Relaxed structures: amorphous Hf54La46 oxynitride with 14% N

A learned potential made each cell by melting and quenching, and DFT then relaxed it at 0 K.

A cell of the glass, with its volume free (Hf21La17N9O54), relaxed in r2SCAN+rVV10:
101
Lattice="11.4521 0 0 0 11.4521 0 0 0 11.4521" pbc="T T T"
O 8.703 6.628 0.241
N 2.001 8.607 0.332
O 6.554 0.619 0.412
Hf 6.616 6.782 0.356
Hf 2.464 6.583 0.461
La 10.302 4.778 0.727
O 3.917 0.264 0.861
O 1.57 1.984 0.881
O 9.502 9.646 0.901
O 8.659 3.093 0.98
Hf 0.176 9.787 1.103
Hf 3.374 9.78 1.176
O 10.947 0.28 1.316
O 4.911 3.47 1.296
O 7.122 8.429 1.403
La 8.62 0.739 1.561
Hf 6.878 3.848 1.588
Hf 2.348 3.64 1.664
Hf 9.185 7.908 1.893
O 6.587 5.68 2.223
O 11.206 8.143 2.207
N 2.681 5.709 2.268
N 0.44 3.95 2.366
O 4.189 8.498 2.4
O 1.758 10.453 2.359
La 5.07 1.158 2.642
O 9.53 6.058 2.883
La 0.519 1.45 2.996
O 3.073 2.476 3.21
O 6.94 2.633 3.233
O 7.269 11.119 3.167
La 0.614 6.1 3.532
La 6.135 9.204 3.465
La 4.633 6.075 3.582
O 9.53 1.381 3.731
O 8.68 8.426 3.777
O 4.445 11.006 4.317
Hf 8.675 6.375 4.727
O 6.691 6.961 4.656
La 2.262 9.8 4.696
O 11.352 10.83 4.784
Hf 8.3 2.441 4.87
La 8.863 10.46 4.978
O 8.269 4.426 5.165
O 4.262 7.798 5.232
O 0.73 2.238 5.373
La 2.939 3.041 5.399
O 1.719 4.961 5.421
O 10.594 5.935 5.408
O 1.204 7.791 5.477
O 4.596 4.897 5.682
O 6.679 9.604 5.939
O 7.245 1.143 5.958
Hf 0.033 0.602 6.337
O 9.787 2.156 6.434
Hf 5.982 7.795 6.369
O 9.071 7.631 6.478
N 2.14 11.437 6.495
La 11.194 4.05 6.575
La 5.233 11.424 6.626
Hf 11.11 7.575 6.737
La 2.937 6.377 6.936
O 4.722 2.4 6.951
O 9.621 10.98 7.093
Hf 5.88 4.284 7.26
O 6.687 6.174 7.35
O 4.604 8.162 7.77
O 1.96 3.771 7.966
O 0.176 6.08 7.998
N 0.359 9.017 8.023
O 7.527 3.578 8.098
La 8.23 1.438 8.287
O 0.14 0.473 8.391
Hf 2.075 11.104 8.489
O 4.039 0.368 8.625
Hf 3.526 2.526 8.637
N 4.549 4.489 8.726
Hf 10.324 10.229 8.86
La 8.322 6.593 8.956
O 6.534 11.386 9.117
O 9.083 8.734 9.286
O 2.816 9.439 9.317
N 2.676 6.772 9.395
O 2.111 1.421 9.593
Hf 1.188 5.053 9.606
Hf 4.391 8.058 9.722
Hf 1.185 8.221 9.793
O 9.316 0.184 10.04
N 6.53 7.671 9.963
O 11.127 3.776 10.054
O 4.68 2.369 10.308
O 0.25 10.123 10.505
Hf 5.032 0.367 10.556
La 0.107 1.488 10.684
Hf 4.737 4.388 10.738
La 7.552 9.809 10.7
N 0.516 6.403 10.999
O 4.826 9.701 10.993
O 2.631 4.462 11.111
O 6.685 4.775 11.125
O 4.534 6.503 11.417

A cell of the glass, with its volume free (Hf20La18N8O55), relaxed in r2SCAN+rVV10:
101
Lattice="11.4226 0 0 0 11.4226 0 0 0 11.4226" pbc="T T T"
O 7.251 6.454 0.08
Hf 3.9 1.187 0.229
O 2.807 2.992 0.219
O 5.278 11.116 0.174
O 11.258 10.463 0.644
Hf 7.024 4.495 0.722
O 2.299 8.649 0.713
O 3.322 6.087 1.015
O 8.903 8.895 1.147
O 0.612 4.906 1.151
Hf 9.397 10.903 1.422
Hf 4.028 4.231 1.499
O 9.028 4.6 1.513
O 9.94 1.621 1.556
O 7.313 2.663 1.734
O 7.398 11.142 1.799
La 1.001 2.311 1.899
Hf 3.962 8.19 1.895
La 9.265 6.892 2.087
O 0.162 7.401 2.147
N 4.399 1.591 2.175
Hf 5.449 10.947 2.32
O 5.737 4.624 2.397
O 5.816 8.892 2.421
La 1.037 9.625 2.622
O 3.522 10.108 2.639
Hf 1.422 5.955 2.839
Hf 9.041 2.911 2.857
O 2.499 4.084 3.1
O 10.04 10.312 3.225
O 1.213 0.515 3.263
N 2.992 7.281 3.476
O 10.946 2.849 3.77
La 6.118 2.518 3.927
O 8.323 1.58 4.132
O 5.741 0.115 4.206
O 8.598 7.54 4.17
La 3.197 0.566 4.498
N 8.648 4.553 4.479
N 0.48 5.485 4.551
La 10.666 0.453 4.836
La 7.585 9.797 4.775
O 5.747 5.549 5.019
Hf 4.25 7.086 5.068
O 0.808 9.441 5.135
Hf 2.236 4.117 5.185
Hf 10.476 4.138 5.306
O 3.822 2.829 5.407
Hf 7.676 6.147 5.456
La 10.692 7.823 5.644
O 6.025 8.106 5.563
N 3.338 5.483 5.99
O 9.508 10.166 6.074
O 1.261 0.807 6.196
O 10.186 2.298 6.442
O 3.888 10.855 6.358
O 6.212 2.674 6.563
O 0.922 3.828 6.723
Hf 5.16 4.404 6.65
O 8.615 7.482 6.747
N 3.573 8.016 6.806
O 9.861 5.186 7.028
La 1.944 9.937 7.129
O 6.721 10.393 7.055
O 7.03 5.17 7.264
Hf 5.367 8.927 7.419
O 0.813 6.858 7.505
La 5.238 0.813 7.725
Hf 0.509 1.93 7.696
La 8.304 3.11 7.758
Hf 2.792 6.413 7.825
Hf 0.019 5.104 8.282
La 8.864 10.656 8.322
N 4.26 4.873 8.428
O 11.152 0.283 8.627
O 2.315 2.157 8.583
O 7.454 1.176 8.687
O 10.728 3.263 8.848
O 6.151 7.747 8.779
La 8.366 6.676 8.867
O 4.392 10.093 8.873
O 1.775 4.98 9.43
O 8.646 8.761 9.507
O 1.462 9.727 9.481
O 2.975 7.507 9.605
Hf 3.336 3.489 9.661
O 4.697 1.843 9.883
O 10.565 5.887 9.919
La 5.017 6.347 10.316
O 8.055 3.613 10.437
Hf 3.273 9.464 10.423
Hf 0.565 11.34 10.485
O 8.703 11.211 10.837
La 7.146 1.411 11.053
O 0.422 1.791 11.07
La 10.365 3.663 11.12
La 1.154 6.777 11.119
N 5.176 4.174 11.216
O 2.482 11.295 11.248
La 7.098 9.12 11.28
O 4.782 8.42 11.394

A cell of the glass, with its volume free (Hf21La17N9O54), relaxed in r2SCAN+rVV10:
101
Lattice="11.2822 0 0 0 11.2822 0 0 0 11.2822" pbc="T T T"
O 1.911 7.433 0.488
O 10.518 8.074 0.56
O 4.324 9.801 0.704
O 0.953 1.582 0.771
O 3.488 5.149 0.823
O 8.356 5.689 0.907
O 6.347 3.396 1.126
N 9.816 3.168 1.193
N 0.501 5.225 1.45
O 10.032 0.054 1.475
Hf 8.086 0.315 1.603
La 2.85 0.153 1.733
O 6.008 11.261 1.761
O 3.763 2.297 1.913
Hf 0.494 7.343 1.973
O 8.046 9.631 2.049
La 6.233 5.502 2.072
O 4.647 7.453 2.102
Hf 5.958 9.149 2.063
Hf 9.698 4.953 2.256
O 1.674 8.857 2.815
O 1.028 0.021 3
La 2.459 4.275 2.991
La 10.787 1.718 3.132
N 10.101 7.006 3.18
O 8.05 1.247 3.322
O 7.126 7.717 3.267
La 5.633 2.044 3.421
O 7.993 4.613 3.573
Hf 9.035 8.706 3.574
O 4.725 9.498 3.603
O 4.893 4.359 3.679
Hf 3.315 7.932 3.656
O 1.633 6.496 3.836
O 1.507 2.528 4.053
O 9.983 10.58 4.149
O 3.646 0.695 4.205
O 10.511 4.493 4.22
Hf 0.885 10.109 4.52
Hf 11.139 6.331 4.996
O 4.216 6.672 4.987
Hf 8.35 0.246 5.205
O 11.094 8.429 5.173
O 2.675 9.219 5.202
N 6.374 0.389 5.433
Hf 8.721 4.252 5.428
O 8.216 9.16 5.382
Hf 4.664 10.57 5.378
O 9.07 2.182 5.459
Hf 2.612 1.876 5.611
La 6.724 7.313 5.58
O 2.665 4.177 5.697
Hf 4.621 4.691 5.673
O 0.982 0.4 5.785
O 4.664 2.674 5.855
O 9.227 6.264 5.999
O 6.762 4.759 6.293
N 5.188 8.877 6.478
O 3.799 0.351 6.894
O 10.198 4.029 6.944
O 0.602 6.287 6.964
La 2.901 7.806 7.127
La 10.017 9.012 7.131
O 9.199 11.19 7.117
La 10.651 1.863 7.31
O 1.825 2.2 7.548
La 5.899 1.687 7.622
O 4.437 5.619 7.559
O 1.17 9.366 7.899
La 2.004 4.506 7.994
O 6.972 7.407 8.128
Hf 10.096 5.564 8.257
Hf 5.819 9.025 8.31
O 8.131 2.06 8.39
Hf 6.266 5.422 8.608
La 2.456 0.023 8.695
O 9.916 7.504 8.874
N 6.62 10.783 8.85
O 3.969 9.011 9.049
O 8.269 5.173 9.061
Hf 8.497 0.299 9.229
O 5.818 3.541 9.173
O 2.4 6.53 9.389
N 11.251 4.872 9.734
N 10.509 1.604 9.832
O 9.899 10.144 9.822
La 0.643 8.328 9.953
O 4.296 0.865 10.144
O 2.14 3.558 10.331
O 5.924 6.088 10.447
La 8.02 3.36 10.738
O 1.489 10.428 10.736
La 8.411 7.511 10.751
Hf 5.756 10.958 10.837
N 7.532 0.853 10.994
Hf 0.046 3.078 11.034
La 4.147 7.596 11.012
Hf 11.052 0.074 11.102
La 4.361 3.14 11.117
Hf 1.746 5.457 11.095
O 6.488 8.9 11.191

A cell of the glass, with its volume free (Hf20La18N8O55), relaxed in r2SCAN+rVV10:
101
Lattice="11.4043 0 0 0 11.4043 0 0 0 11.4043" pbc="T T T"
O 0.289 3.509 0.01
O 6.285 5.276 0.249
O 2.245 0.98 0.265
O 3.477 3.609 0.362
Hf 7.419 3.685 0.366
N 9.193 4.565 0.513
O 11.25 6.55 0.532
Hf 5.113 9.457 0.715
La 11.21 1.144 0.804
O 9.048 8.802 0.832
O 0.432 10.119 0.789
O 3.56 6.15 0.902
O 3.158 10.128 1.282
O 4.973 1.054 1.494
Hf 10.955 4.799 1.633
Hf 5.455 6.485 1.72
La 1.69 8.101 1.717
O 9.053 0.603 1.763
Hf 7.054 0.762 1.831
O 6.543 10.18 1.888
Hf 3.086 0.63 2.131
O 7.148 2.968 2.248
Hf 3.022 4.611 2.199
O 4.467 8.2 2.201
O 1.298 5.698 2.439
O 11.396 2.883 2.629
O 7.185 7.073 2.57
O 3.03 2.587 2.768
N 4.748 5.143 3.221
O 11.262 8.505 3.242
La 8.624 8.997 3.221
O 9.959 5.278 3.255
O 1.514 0.558 3.618
La 9.443 1.766 3.836
O 4.226 0.316 3.877
O 7.051 0.915 3.866
La 5.306 2.562 3.995
La 7.789 5.396 4.149
La 4.919 9.434 4.066
Hf 1.427 2.613 4.326
O 2.331 4.41 4.372
O 2.382 9.532 4.433
O 9.907 10.877 4.371
La 0.039 6.498 4.556
Hf 0.269 9.969 4.608
O 6.973 9.552 4.994
Hf 3.966 5.723 5.19
O 8.655 7.203 5.232
Hf 2.881 0.085 5.398
O 8.352 3.346 5.377
N 11.145 2.324 5.538
O 4.476 7.656 5.476
O 2.114 6.558 5.725
O 5.988 5.433 5.83
O 11.297 8.529 5.913
N 2.645 1.995 5.957
La 6.998 0.198 6.347
O 5.624 2.282 6.302
O 1.173 10.829 6.309
O 10.491 5.184 6.467
O 4.356 10.652 6.529
Hf 9.899 3.234 6.69
La 6.516 7.769 6.725
O 3.598 4.632 6.852
La 2.32 8.55 6.921
La 1.329 4.933 7.43
Hf 4.011 2.808 7.49
La 9.844 7.327 7.542
O 8.669 1.656 7.623
La 6.935 4.182 7.716
O 6.69 9.793 7.79
La 0.832 0.965 8.006
O 0.807 7.155 8.036
O 11.143 3.17 8.399
O 7.605 6.444 8.41
O 4.462 8.189 8.375
Hf 4.839 10.166 8.524
O 2.678 10.508 8.735
O 6.035 0.737 8.779
N 2.621 2.261 8.953
N 5.13 3.778 9.025
O 10.355 5.631 9.405
Hf 8.072 1.146 9.54
O 8.079 3.459 9.709
N 2.044 5.377 9.703
N 10.264 8.245 9.744
O 0.295 11.134 9.944
La 4.4 6.05 9.956
O 8.6 10.759 9.99
Hf 10.064 3.775 10.094
Hf 0.567 6.934 10.071
Hf 2.056 3.53 10.437
O 9.837 1.742 10.473
O 4.515 10.552 10.531
La 4.69 1.701 10.555
O 1.94 8.361 10.72
Hf 2.071 10.427 10.698
Hf 10.135 9.82 10.869
La 8.533 6.927 10.985
O 7.028 1.646 11.303
O 5.78 7.807 11.311
